Relaxed surfaces of Fe2CoAl4 (I4/mmm)

Miller indices refer to the conventional cell with roughly a = 5.7 Å, c = 5.7 Å. A slab's termination, or an adsorbate's site, needn't be the most stable one. Unless it was free, the lattice is the bulk crystal's, which may come from another functional.

A (101) slab (12 Al, 3 Co and 6 Fe atoms), relaxed in RPBE with the first 11 atoms held:
21
Lattice="4.9635 0 0 1.6693 4.6744 0 0 0 24.2827" pbc="T T F"
Al 5.63 2.081 5.727
Al 3.853 4.603 5.727
Co 3.181 2.242 5.839
Fe 6.283 4.428 5.96
Fe 4.996 3.521 7.8
Al 4.073 1.194 7.864
Al 2.494 3.434 7.864
Fe 3.272 2.306 9.877
Al 5.754 2.306 9.877
Al 4.107 4.643 9.877
Co 6.588 4.643 9.877
Fe 1.611 1.136 11.862
Al 4.09 1.115 11.934
Al 2.426 3.476 11.934
Al 5.743 2.254 13.845
Al 4.054 4.65 13.845
Co 3.259 2.297 13.992
Fe 6.539 4.608 14.048
Fe 5.184 3.653 15.725
Al 4.34 1.332 16.093
Al 2.714 3.639 16.093

A (101) slab (12 Al, 3 Co and 6 Fe atoms), relaxed in RPBE with the first 10 atoms held:
21
Lattice="4.9635 0 0 1.6693 4.6744 0 0 0 24.2827" pbc="T T F"
Al 4.33 1.325 5.695
Al 2.704 3.632 5.695
Fe 5.177 3.648 6.055
Fe 6.531 4.603 7.744
Co 3.251 2.291 7.798
Al 5.733 2.252 7.929
Al 4.049 4.642 7.929
Fe 1.603 1.13 9.877
Al 4.085 1.13 9.877
Al 2.437 3.467 9.877
Fe 3.275 2.308 11.872
Al 5.759 2.303 11.945
Al 4.106 4.649 11.945
Co 6.587 4.642 11.914
Al 4.069 1.199 13.915
Al 2.497 3.429 13.915
Fe 4.998 3.522 14.001
Fe 6.266 4.416 15.819
Co 3.167 2.232 15.942
Al 5.615 2.068 16.068
Al 3.836 4.592 16.068

A (101) slab with H added as an adsorbate (36 Al, 9 Co, 18 Fe and 1 H atoms), relaxed in RPBE with the first 33 atoms held:
64
Lattice="6.6327 4.6744 0 -1.6249 9.3487 0 0 0 24.2827" pbc="T T F"
Al 0.667 2.081 5.727
Al 3.853 4.603 5.727
Al 2.336 6.755 5.727
Al 0.559 9.277 5.727
Al 5.523 9.277 5.727
Al 4.005 11.43 5.727
Co 3.181 2.242 5.839
Co -0.113 6.916 5.839
Co 4.85 6.916 5.839
Fe 1.32 4.428 5.96
Fe 6.283 4.428 5.96
Fe 2.989 9.103 5.96
Fe 0.033 3.521 7.8
Fe 4.996 3.521 7.8
Fe 1.702 8.195 7.8
Al 2.494 3.434 7.864
Al 0.779 5.868 7.864
Al 5.742 5.868 7.864
Al -0.8 8.108 7.864
Al 4.163 8.108 7.864
Al 2.448 10.543 7.864
Al 0.79 2.306 9.877
Fe 3.272 2.306 9.877
Co 1.625 4.643 9.877
Al 4.107 4.643 9.877
Co 6.588 4.643 9.877
Fe -0.022 6.98 9.877
Al 2.46 6.98 9.877
Fe 4.941 6.98 9.877
Al 0.812 9.317 9.877
Co 3.294 9.317 9.877
Al 5.776 9.317 9.877
Al 4.129 11.655 9.877
Al 2.426 3.475 11.932
Al 0.795 5.78 11.93
Fe 3.279 5.81 11.863
Al 5.758 5.79 11.927
Al -0.871 8.151 11.929
Al 4.097 8.15 11.938
Fe -0.01 10.483 11.864
Al 2.466 10.468 11.941
Fe 4.945 10.489 11.872
Al 0.77 2.26 13.824
Al 4.06 4.635 13.825
Al 0.756 9.32 13.848
Al 5.715 9.326 13.85
Al 2.46 6.916 13.866
Al 4.119 11.619 13.874
Co 3.251 2.293 14.011
Fe 1.574 4.607 14.048
Co -0.024 6.965 13.969
Co 4.934 6.961 13.995
Fe 4.922 13.957 14.025
Fe 3.238 9.283 14.053
Fe 0.214 3.635 15.716
Fe 1.858 8.315 15.732
Fe 5.083 3.706 15.791
Al 2.653 3.593 16.094
Al 1.005 5.989 16.09
Al 6.043 5.998 16.095
Al -0.668 8.242 16.053
Al 4.369 8.28 16.085
Al 2.74 10.666 16.077
H 4.143 4.363 16.934

A (101) slab with H added as an adsorbate (36 Al, 9 Co, 18 Fe and 1 H atoms), relaxed in RPBE with the first 30 atoms held:
64
Lattice="6.6327 4.6744 0 -1.6249 9.3487 0 0 0 24.2827" pbc="T T F"
Al 2.704 3.632 5.695
Al 1.036 6 5.695
Al 5.999 6 5.695
Al -0.59 8.306 5.695
Al 4.374 8.306 5.695
Al 2.705 10.674 5.695
Fe 0.213 3.648 6.055
Fe 5.177 3.648 6.055
Fe 1.883 8.323 6.055
Fe 1.568 4.603 7.744
Fe 6.531 4.603 7.744
Fe 3.237 9.277 7.744
Co 3.251 2.291 7.798
Co -0.043 6.966 7.798
Co 4.92 6.966 7.798
Al 0.77 2.252 7.929
Al 4.049 4.642 7.929
Al 2.439 6.927 7.929
Al 0.755 9.316 7.929
Al 5.719 9.316 7.929
Al 4.109 11.601 7.929
Fe 1.603 1.13 9.877
Al 2.437 3.467 9.877
Al 0.79 5.804 9.877
Fe 3.272 5.804 9.877
Al 5.754 5.804 9.877
Al -0.857 8.141 9.877
Al 4.107 8.141 9.877
Al 2.46 10.478 9.877
Fe 4.941 10.478 9.877
Al 0.793 2.306 11.945
Co 1.627 4.64 11.911
Al 4.107 4.647 11.941
Co 6.586 4.645 11.914
Fe -0.023 6.977 11.87
Al 2.464 6.98 11.934
Fe 4.938 6.987 11.882
Al 0.812 9.321 11.935
Co 3.298 9.317 11.909
Al 5.776 9.324 11.944
Fe 1.648 11.652 11.88
Al 4.131 11.653 11.938
Al 2.502 3.424 13.921
Al 0.797 5.867 13.911
Al 5.74 5.882 13.916
Al -0.801 8.095 13.909
Al 4.157 8.139 13.938
Al 2.462 10.529 13.921
Fe 0.035 3.529 13.998
Fe 1.684 8.183 13.958
Fe 3.371 12.868 13.992
Fe 1.364 4.445 15.83
Fe 6.31 4.463 15.819
Co -0.052 6.918 15.936
Co 4.89 6.942 15.946
Fe 3.033 9.186 15.902
Al 2.389 6.807 16.031
Al 0.578 9.28 15.998
Al 4.093 11.462 16.019
Co 1.617 11.582 15.991
Al 0.711 2.102 16.056
Al 3.879 4.626 16.051
Al 5.563 9.287 16.096
H 2.461 10.45 16.917

A (101) slab with CH3 added as an adsorbate (36 Al, 1 C, 9 Co, 18 Fe and 3 H atoms), relaxed in RPBE with the first 33 atoms held:
67
Lattice="6.6327 4.6744 0 -1.6249 9.3487 0 0 0 24.2827" pbc="T T F"
Al 0.667 2.081 5.727
Al 3.853 4.603 5.727
Al 2.336 6.755 5.727
Al 0.559 9.277 5.727
Al 5.523 9.277 5.727
Al 4.005 11.43 5.727
Co 3.181 2.242 5.839
Co -0.113 6.916 5.839
Co 4.85 6.916 5.839
Fe 1.32 4.428 5.96
Fe 6.283 4.428 5.96
Fe 2.989 9.103 5.96
Fe 0.033 3.521 7.8
Fe 4.996 3.521 7.8
Fe 1.702 8.195 7.8
Al 2.494 3.434 7.864
Al 0.779 5.868 7.864
Al 5.742 5.868 7.864
Al -0.8 8.108 7.864
Al 4.163 8.108 7.864
Al 2.448 10.543 7.864
Al 0.79 2.306 9.877
Fe 3.272 2.306 9.877
Co 1.625 4.643 9.877
Al 4.107 4.643 9.877
Co 6.588 4.643 9.877
Fe -0.022 6.98 9.877
Al 2.46 6.98 9.877
Fe 4.941 6.98 9.877
Al 0.812 9.317 9.877
Co 3.294 9.317 9.877
Al 5.776 9.317 9.877
Al 4.129 11.655 9.877
Fe 1.602 1.128 11.883
Al 2.435 3.472 11.921
Al 0.796 5.784 11.912
Fe 3.28 5.805 11.882
Al 5.753 5.792 11.935
Al 4.107 8.141 11.924
Al -0.882 8.151 11.929
Al 2.464 10.472 11.918
Fe 4.939 10.488 11.884
Al 0.774 2.301 13.875
Al 4.097 4.631 13.911
Co -0.032 6.954 13.915
Al 2.463 6.954 13.911
Al 0.799 9.309 13.883
Al 5.755 9.322 13.872
Co 1.635 11.635 13.943
Al 4.117 11.648 13.946
Fe 1.623 4.637 13.965
Fe 6.582 4.647 14.017
Co 4.92 6.959 13.976
Fe 3.286 9.31 13.951
Fe -0.108 3.465 15.81
Fe 1.591 8.131 15.835
Al 2.327 3.346 15.984
Fe 4.821 3.48 15.953
Al 0.787 5.79 16.01
Al -0.873 8.053 15.951
Al 4.062 8.146 16.015
Al 2.474 10.478 15.999
Al 5.759 5.815 16.066
C 5.015 4.74 17.718
H 4.862 3.612 17.823
H 4.126 5.214 18.154
H 5.874 4.934 18.381

A (101) slab with CH3 added as an adsorbate (36 Al, 1 C, 9 Co, 18 Fe and 3 H atoms), relaxed in RPBE with the first 30 atoms held:
67
Lattice="6.6327 4.6744 0 -1.6249 9.3487 0 0 0 24.2827" pbc="T T F"
Al 2.704 3.632 5.695
Al 1.036 6 5.695
Al 5.999 6 5.695
Al -0.59 8.306 5.695
Al 4.374 8.306 5.695
Al 2.705 10.674 5.695
Fe 0.213 3.648 6.055
Fe 5.177 3.648 6.055
Fe 1.883 8.323 6.055
Fe 1.568 4.603 7.744
Fe 6.531 4.603 7.744
Fe 3.237 9.277 7.744
Co 3.251 2.291 7.798
Co -0.043 6.966 7.798
Co 4.92 6.966 7.798
Al 0.77 2.252 7.929
Al 4.049 4.642 7.929
Al 2.439 6.927 7.929
Al 0.755 9.316 7.929
Al 5.719 9.316 7.929
Al 4.109 11.601 7.929
Fe 1.603 1.13 9.877
Al 2.437 3.467 9.877
Al 0.79 5.804 9.877
Fe 3.272 5.804 9.877
Al 5.754 5.804 9.877
Al -0.857 8.141 9.877
Al 4.107 8.141 9.877
Al 2.46 10.478 9.877
Fe 4.941 10.478 9.877
Al 0.789 2.305 11.92
Fe 3.259 2.306 11.897
Co 1.626 4.642 11.913
Al 4.105 4.639 11.93
Fe -0.028 6.967 11.894
Al 2.457 6.974 11.928
Fe 4.936 6.972 11.881
Al 0.805 9.313 11.92
Co 3.288 9.32 11.903
Al 5.774 9.315 11.917
Al 4.126 11.653 11.934
Co 4.966 13.985 11.911
Fe -0.002 3.501 13.927
Al 5.762 5.847 13.916
Al -0.813 8.086 13.95
Al 4.145 8.126 13.907
Fe 1.664 8.18 13.936
Al 2.454 10.54 13.928
Al 2.47 3.48 13.966
Fe 4.978 3.511 13.961
Al 0.805 5.828 13.955
Fe 6.413 4.527 15.868
Al 2.538 6.862 15.864
Co 4.997 6.97 15.921
Fe 3.127 9.223 15.853
Al 5.626 9.333 15.944
Al 0.805 2.195 15.964
Fe 1.464 4.594 16.019
Co 0.062 6.921 16.044
Al 0.677 9.337 15.985
Al 4.134 11.525 16.015
Co 1.676 11.664 15.955
Al 3.985 4.654 16.059
C 0.36 5.498 17.614
H 1.33 4.927 17.857
H 0.497 6.499 18.082
H -0.424 4.991 18.207

A (101) slab with CH3 added as an adsorbate (36 Al, 1 C, 9 Co, 18 Fe and 3 H atoms), relaxed in RPBE with the first 30 atoms held:
67
Lattice="6.6327 4.6744 0 -1.6249 9.3487 0 0 0 24.2827" pbc="T T F"
Al 2.704 3.632 5.695
Al 1.036 6 5.695
Al 5.999 6 5.695
Al -0.59 8.306 5.695
Al 4.374 8.306 5.695
Al 2.705 10.674 5.695
Fe 0.213 3.648 6.055
Fe 5.177 3.648 6.055
Fe 1.883 8.323 6.055
Fe 1.568 4.603 7.744
Fe 6.531 4.603 7.744
Fe 3.237 9.277 7.744
Co 3.251 2.291 7.798
Co -0.043 6.966 7.798
Co 4.92 6.966 7.798
Al 0.77 2.252 7.929
Al 4.049 4.642 7.929
Al 2.439 6.927 7.929
Al 0.755 9.316 7.929
Al 5.719 9.316 7.929
Al 4.109 11.601 7.929
Fe 1.603 1.13 9.877
Al 2.437 3.467 9.877
Al 0.79 5.804 9.877
Fe 3.272 5.804 9.877
Al 5.754 5.804 9.877
Al -0.857 8.141 9.877
Al 4.107 8.141 9.877
Al 2.46 10.478 9.877
Fe 4.941 10.478 9.877
Al 0.784 2.308 11.942
Co 1.625 4.634 11.909
Al 4.105 4.635 11.93
Co 6.582 4.646 11.905
Fe -0.034 6.975 11.865
Al 2.459 6.977 11.914
Fe 4.928 6.986 11.899
Al 0.811 9.317 11.912
Co 3.299 9.316 11.916
Al 5.771 9.314 11.941
Fe 1.647 11.638 11.893
Al 4.127 11.645 11.941
Al 2.492 3.407 13.922
Al 0.769 5.86 13.893
Al 5.746 5.866 13.917
Al -0.81 8.121 13.904
Fe 1.661 8.163 13.902
Fe 0.026 3.526 14.009
Al 4.138 8.174 13.984
Al 2.486 10.487 13.972
Fe 3.36 12.86 13.971
Fe 1.371 4.483 15.828
Fe 4.753 13.828 15.841
Al 2.429 6.832 15.891
Co 4.954 6.917 15.928
Co -0.031 6.951 15.905
Al 0.692 9.308 15.935
Al 0.761 2.119 16.033
Co 3.26 2.302 15.951
Al 3.925 4.643 16.02
Fe 3.18 9.206 16.033
Al 4.103 11.496 16.005
Al 5.592 9.321 16.156
C 3.96 9.415 17.999
H 3.182 8.742 18.398
H 4.915 9.007 18.389
H 3.843 10.402 18.468

A (101) slab (36 Al, 9 Co and 18 Fe atoms), relaxed in RPBE with the first 33 atoms held:
63
Lattice="6.6327 4.6744 0 -1.6249 9.3487 0 0 0 24.2827" pbc="T T F"
Al 0.667 2.081 5.727
Al 3.853 4.603 5.727
Al 2.336 6.755 5.727
Al 0.559 9.277 5.727
Al 5.523 9.277 5.727
Al 4.005 11.43 5.727
Co 3.181 2.242 5.839
Co -0.113 6.916 5.839
Co 4.85 6.916 5.839
Fe 1.32 4.428 5.96
Fe 6.283 4.428 5.96
Fe 2.989 9.103 5.96
Fe 0.033 3.521 7.8
Fe 4.996 3.521 7.8
Fe 1.702 8.195 7.8
Al 2.494 3.434 7.864
Al 0.779 5.868 7.864
Al 5.742 5.868 7.864
Al -0.8 8.108 7.864
Al 4.163 8.108 7.864
Al 2.448 10.543 7.864
Al 0.79 2.306 9.877
Fe 3.272 2.306 9.877
Co 1.625 4.643 9.877
Al 4.107 4.643 9.877
Co 6.588 4.643 9.877
Fe -0.022 6.98 9.877
Al 2.46 6.98 9.877
Fe 4.941 6.98 9.877
Al 0.812 9.317 9.877
Co 3.294 9.317 9.877
Al 5.776 9.317 9.877
Al 4.129 11.655 9.877
Fe 1.606 1.133 11.877
Al 2.429 3.473 11.926
Al 0.796 5.794 11.927
Fe 3.276 5.809 11.877
Al 5.758 5.793 11.927
Al -0.861 8.147 11.925
Al 4.1 8.148 11.926
Al 2.463 10.467 11.927
Fe 4.946 10.483 11.875
Al 0.779 2.287 13.896
Al 4.088 4.639 13.887
Al 2.45 6.958 13.902
Al 0.794 9.315 13.89
Al 5.758 9.314 13.883
Al 4.119 11.634 13.899
Fe 1.618 4.633 13.979
Co -0.044 6.963 13.952
Co 4.918 6.964 13.954
Fe 3.288 9.306 13.978
Co 1.625 11.637 13.954
Fe 4.957 13.982 13.975
Fe -0.086 3.456 15.833
Fe 4.878 3.455 15.835
Fe 1.585 8.129 15.836
Al 2.39 3.415 16.031
Al 0.793 5.796 16.027
Al 5.768 5.796 16.023
Al -0.901 8.092 16.026
Al 4.063 8.092 16.033
Al 2.471 10.469 16.027
